Relaxed structures: Fd-3m C(100) on P63/mmc Na3P(0001)

10 cells of C(100) on 3 of Na3P(0001), with [01-1] along [11-20]; the film is strained by +1.2% and −2.7% in the plane and +0.2% along its normal. The learned potential PET-MAD placed the film on the substrate, for up to three pairs of terminations. DFT then relaxed up to 6 Å on each side of the interface, with the rest of the substrate held and the rest of the film rigid, and the same atoms of each slab alone.

The interface (C160H20Na54P18), relaxed in r2SCAN+rVV10:
252
Lattice="4.8991 0 0 -2.4495 12.7281 0 0 0 56" pbc="T T F"
Na 2.451 1.418 7.294
Na 0.001 5.66 7.294
Na 2.451 9.903 7.294
P -0.002 2.829 8.712
P 2.448 7.072 8.712
P -0.002 11.314 8.712
Na 0.001 0 8.778
Na 2.45 4.243 8.778
Na 0.001 8.486 8.778
Na 2.442 1.411 10.225
Na -0.007 5.654 10.225
Na 2.443 9.897 10.225
Na -0.012 2.828 11.615
Na 2.438 7.071 11.615
Na -0.012 11.314 11.615
Na 0 0 13.088
P 2.45 1.414 13.088
Na 2.45 4.243 13.088
P 0 5.657 13.088
Na 0 8.485 13.088
P 2.45 9.9 13.088
Na 0 2.829 14.559
Na 2.45 7.071 14.559
Na 0 11.314 14.559
Na 2.45 1.414 15.985
Na 0 5.657 15.985
Na 2.45 9.9 15.985
Na 0 0 17.456
P 0 2.829 17.456
Na 2.45 4.243 17.456
P 2.45 7.071 17.456
Na 0 8.485 17.456
P 0 11.314 17.456
Na 2.45 1.414 18.927
Na 0 5.657 18.927
Na 2.45 9.9 18.927
Na 0 2.829 20.352
Na 2.45 7.071 20.352
Na 0 11.314 20.352
Na 0 0 21.823
P 2.45 1.414 21.823
Na 2.45 4.243 21.823
P 0 5.657 21.823
Na 0 8.485 21.823
P 2.45 9.9 21.823
Na 0 2.829 23.294
Na 2.45 7.071 23.294
Na 0 11.314 23.294
Na 2.45 1.414 24.719
Na 0 5.657 24.719
Na 2.45 9.9 24.719
Na 0 0 26.19
P 0 2.829 26.19
Na 2.45 4.243 26.19
P 2.45 7.071 26.19
Na 0 8.485 26.19
P 0 11.314 26.19
Na 2.438 1.429 27.698
Na -0.024 5.678 27.693
Na 2.436 9.884 27.676
Na -0.035 2.893 29.148
Na -0.008 11.286 29.103
Na 2.419 7.053 29.16
Na 4.861 0.014 30.62
P 2.426 1.431 30.586
P -0.064 5.678 30.605
P 2.408 9.924 30.556
Na -0.029 8.511 30.735
Na 2.382 4.271 30.873
Na -0.086 11.382 32.126
Na -0.144 2.742 32.184
Na 2.463 7.17 32.225
C 1.042 0.984 34.51
C 1.044 2.392 34.507
C 3.485 3.514 34.486
C 3.492 4.933 34.491
C 1.04 6.077 34.505
C 1.041 7.487 34.502
C -1.404 8.607 34.494
C -1.408 10.018 34.505
C 1.047 11.154 34.489
C 1.041 12.572 34.492
C 2.268 0.411 35.189
C 4.713 0.413 35.189
C -0.187 2.956 35.195
C 2.265 2.957 35.193
C -0.185 5.503 35.186
C 2.267 5.503 35.189
C -0.183 8.048 35.193
C 2.269 8.047 35.196
C -0.179 10.591 35.192
C 2.267 10.592 35.188
C -0.27 1.684 36.137
C 2.35 1.684 36.135
C -0.104 4.229 36.13
C 2.183 4.229 36.131
C -0.266 6.777 36.134
C 2.349 6.776 36.136
C -0.097 9.318 36.135
C 2.184 9.319 36.134
C -0.267 11.866 36.129
C 2.35 11.866 36.129
C 1.041 1.684 36.998
C 3.49 4.229 36.996
C 1.04 6.774 37
C -1.408 9.32 36.995
C 1.042 11.865 36.993
C 3.489 1.681 37.069
C 1.039 4.231 37.063
C 3.491 6.774 37.067
C 1.043 9.323 37.068
C -1.408 11.868 37.063
C 1.04 0.418 37.919
C 3.49 0.402 37.919
C 1.041 2.951 37.917
C 3.491 2.963 37.919
C 1.041 5.507 37.919
C 3.491 5.495 37.919
C 1.042 8.043 37.919
C -1.408 8.055 37.919
C -1.407 10.588 37.917
C 1.042 10.602 37.919
C 2.266 0.411 38.813
C 4.715 0.411 38.813
C -0.184 2.957 38.813
C 2.266 2.957 38.813
C -0.184 5.502 38.813
C 2.266 5.502 38.813
C -0.184 8.048 38.813
C 2.266 8.048 38.813
C -0.184 10.594 38.813
C 2.266 10.594 38.813
C -0.183 1.684 39.703
C 2.266 1.684 39.703
C -0.183 4.229 39.703
C 2.266 4.229 39.703
C -0.183 6.775 39.703
C 2.266 6.775 39.703
C -0.183 9.321 39.703
C 2.266 9.321 39.703
C -0.183 11.866 39.703
C 2.266 11.866 39.703
C 1.041 1.684 40.596
C 3.49 1.684 40.596
C 1.041 4.229 40.596
C 3.49 4.229 40.596
C 1.041 6.775 40.596
C 3.49 6.775 40.596
C -1.409 9.321 40.596
C 1.041 9.321 40.596
C -1.408 11.866 40.596
C 1.041 11.866 40.596
C 1.042 0.411 41.486
C 3.491 0.411 41.486
C 1.042 2.957 41.486
C 3.491 2.957 41.486
C 1.041 5.502 41.486
C 3.491 5.502 41.486
C -1.408 8.048 41.486
C 1.042 8.048 41.486
C -1.408 10.594 41.486
C 1.042 10.594 41.486
C 2.266 0.411 42.379
C 4.715 0.411 42.379
C -0.184 2.957 42.379
C 2.266 2.957 42.379
C -0.184 5.502 42.379
C 2.266 5.502 42.379
C -0.184 8.048 42.379
C 2.266 8.048 42.379
C -0.184 10.594 42.379
C 2.266 10.594 42.379
C -0.183 1.684 43.27
C 2.266 1.684 43.27
C -0.183 4.229 43.27
C 2.266 4.229 43.27
C -0.183 6.775 43.27
C 2.266 6.775 43.27
C -0.183 9.321 43.27
C 2.266 9.321 43.27
C -0.183 11.866 43.27
C 2.266 11.866 43.27
C 1.042 1.683 44.158
C 3.491 1.683 44.158
C 1.042 4.229 44.158
C 3.491 4.229 44.158
C 1.042 6.774 44.158
C 3.491 6.774 44.158
C -1.408 9.32 44.158
C 1.042 9.32 44.158
C -1.408 11.866 44.158
C 1.042 11.866 44.158
C 1.042 0.41 45.047
C 3.491 0.41 45.047
C 1.042 2.956 45.047
C 3.491 2.956 45.047
C 1.042 5.502 45.047
C 3.491 5.502 45.047
C -1.408 8.047 45.047
C 1.042 8.047 45.047
C -1.408 10.593 45.047
C 1.042 10.593 45.047
C 2.267 0.408 45.933
C 4.717 0.408 45.933
C -0.183 2.953 45.933
C 2.267 2.953 45.933
C -0.183 5.499 45.933
C 2.267 5.499 45.933
C -0.183 8.044 45.933
C 2.267 8.044 45.933
C -0.183 10.59 45.933
C 2.267 10.59 45.933
C -0.182 1.678 46.832
C 2.267 1.678 46.832
C -0.182 4.224 46.832
C 2.267 4.224 46.832
C -0.182 6.769 46.832
C 2.267 6.769 46.832
C -0.182 9.315 46.832
C 2.267 9.315 46.832
C -0.182 11.861 46.832
C 2.267 11.861 46.832
C 1.043 1.834 47.675
C 3.492 1.834 47.675
C 1.043 4.38 47.675
C 3.492 4.38 47.675
C 1.043 6.925 47.675
C 3.492 6.925 47.675
C -1.407 9.471 47.675
C 1.043 9.471 47.675
C -1.407 12.017 47.675
C 1.043 12.017 47.675
H 1.037 0.289 47.948
H 3.486 0.289 47.948
H 1.037 2.834 47.948
H 3.486 2.834 47.948
H 1.037 5.38 47.948
H 3.486 5.38 47.948
H -1.413 7.926 47.948
H 1.037 7.926 47.948
H -1.413 10.471 47.948
H 1.037 10.471 47.948
H 1.049 1.408 48.677
H 3.499 1.408 48.677
H 1.049 3.953 48.677
H 3.499 3.953 48.677
H 1.049 6.499 48.677
H 3.499 6.499 48.677
H -1.4 9.045 48.677
H 1.049 9.045 48.677
H -1.4 11.59 48.677
H 1.049 11.59 48.677

The strained slab of Fd-3m C(100) alone (C160H20), relaxed in r2SCAN+rVV10:
180
Lattice="4.8991 0 0 -2.4495 12.7281 0 0 0 28" pbc="T T F"
C 1.028 0.999 6.913
C 1.028 2.386 6.914
C 3.479 3.544 6.915
C 3.479 4.931 6.918
C 1.029 6.092 6.92
C 1.028 7.48 6.919
C -1.421 8.638 6.916
C -1.422 10.025 6.916
C 1.028 11.184 6.914
C 1.028 12.572 6.913
C 2.252 0.421 7.591
C 4.703 0.419 7.59
C -0.196 2.966 7.593
C 2.253 2.965 7.592
C -0.196 5.511 7.596
C 2.254 5.511 7.596
C -0.196 8.061 7.596
C 2.253 8.06 7.596
C -0.198 10.607 7.592
C 2.253 10.607 7.593
C -0.282 1.692 8.539
C 2.337 1.693 8.54
C -0.113 4.238 8.542
C 2.168 4.237 8.541
C -0.281 6.785 8.541
C 2.338 6.786 8.541
C -0.112 9.335 8.541
C 2.167 9.335 8.542
C -0.285 11.879 8.541
C 2.338 11.878 8.543
C 1.027 1.694 9.404
C 3.477 4.24 9.408
C 1.029 6.787 9.407
C -1.422 9.33 9.407
C 1.026 11.876 9.405
C 3.478 1.692 9.474
C 1.028 4.239 9.476
C 3.478 6.785 9.475
C 1.027 9.333 9.476
C -1.423 11.878 9.478
C 1.028 0.43 10.33
C 3.477 0.414 10.329
C 1.028 2.959 10.329
C 3.477 2.972 10.329
C 1.027 5.519 10.329
C 3.477 5.507 10.33
C -1.422 8.064 10.33
C 1.027 8.053 10.33
C -1.422 10.596 10.329
C 1.027 10.612 10.33
C 2.252 0.421 11.223
C 4.702 0.421 11.223
C -0.197 2.967 11.223
C 2.252 2.967 11.223
C -0.197 5.512 11.223
C 2.252 5.512 11.223
C -0.197 8.058 11.223
C 2.252 8.058 11.223
C -0.197 10.604 11.223
C 2.252 10.604 11.223
C -0.197 1.694 12.114
C 2.253 1.694 12.114
C -0.197 4.239 12.114
C 2.253 4.239 12.114
C -0.197 6.785 12.114
C 2.253 6.785 12.114
C -0.197 9.331 12.114
C 2.253 9.331 12.114
C -0.197 11.876 12.114
C 2.253 11.876 12.114
C 1.028 1.694 13.006
C 3.477 1.694 13.006
C 1.028 4.239 13.006
C 3.477 4.239 13.006
C 1.027 6.785 13.006
C 3.477 6.785 13.006
C -1.422 9.331 13.006
C 1.027 9.331 13.006
C -1.422 11.876 13.006
C 1.028 11.876 13.006
C 1.028 0.421 13.897
C 3.478 0.421 13.897
C 1.028 2.967 13.897
C 3.478 2.967 13.897
C 1.028 5.512 13.897
C 3.478 5.512 13.897
C -1.422 8.058 13.897
C 1.028 8.058 13.897
C -1.422 10.604 13.897
C 1.028 10.604 13.897
C 2.252 0.421 14.789
C 4.702 0.421 14.789
C -0.197 2.967 14.789
C 2.252 2.967 14.789
C -0.197 5.512 14.789
C 2.252 5.512 14.789
C -0.197 8.058 14.789
C 2.252 8.058 14.789
C -0.197 10.604 14.789
C 2.252 10.604 14.789
C -0.197 1.694 15.68
C 2.253 1.694 15.68
C -0.197 4.239 15.68
C 2.253 4.239 15.68
C -0.197 6.785 15.68
C 2.253 6.785 15.68
C -0.197 9.331 15.68
C 2.253 9.331 15.68
C -0.197 11.876 15.68
C 2.253 11.876 15.68
C 1.028 1.693 16.569
C 3.478 1.693 16.569
C 1.028 4.239 16.569
C 3.478 4.239 16.569
C 1.028 6.784 16.569
C 3.478 6.784 16.569
C -1.421 9.33 16.569
C 1.028 9.33 16.569
C -1.421 11.876 16.569
C 1.028 11.876 16.569
C 1.028 0.42 17.457
C 3.478 0.42 17.457
C 1.028 2.966 17.457
C 3.478 2.966 17.457
C 1.028 5.511 17.457
C 3.478 5.511 17.457
C -1.421 8.057 17.457
C 1.028 8.057 17.457
C -1.421 10.603 17.457
C 1.028 10.603 17.457
C 2.254 0.418 18.344
C 4.703 0.418 18.344
C -0.196 2.963 18.344
C 2.254 2.963 18.344
C -0.196 5.509 18.344
C 2.254 5.509 18.344
C -0.196 8.055 18.344
C 2.254 8.055 18.344
C -0.196 10.6 18.344
C 2.254 10.6 18.344
C -0.196 1.688 19.242
C 2.254 1.688 19.242
C -0.196 4.234 19.242
C 2.254 4.234 19.242
C -0.196 6.779 19.242
C 2.254 6.779 19.242
C -0.196 9.325 19.242
C 2.254 9.325 19.242
C -0.196 11.871 19.242
C 2.254 11.871 19.242
C 1.029 1.844 20.085
C 3.479 1.844 20.085
C 1.029 4.39 20.085
C 3.479 4.39 20.085
C 1.029 6.935 20.085
C 3.479 6.935 20.085
C -1.421 9.481 20.085
C 1.029 9.481 20.085
C -1.421 12.027 20.085
C 1.029 12.027 20.085
H 1.023 0.299 20.358
H 3.473 0.299 20.358
H 1.023 2.845 20.358
H 3.473 2.845 20.358
H 1.023 5.39 20.358
H 3.473 5.39 20.358
H -1.426 7.936 20.358
H 1.023 7.936 20.358
H -1.426 10.481 20.358
H 1.023 10.481 20.358
H 1.036 1.418 21.087
H 3.485 1.418 21.087
H 1.036 3.963 21.087
H 3.485 3.963 21.087
H 1.036 6.509 21.087
H 3.485 6.509 21.087
H -1.414 9.055 21.087
H 1.036 9.055 21.087
H -1.414 11.6 21.087
H 1.036 11.6 21.087
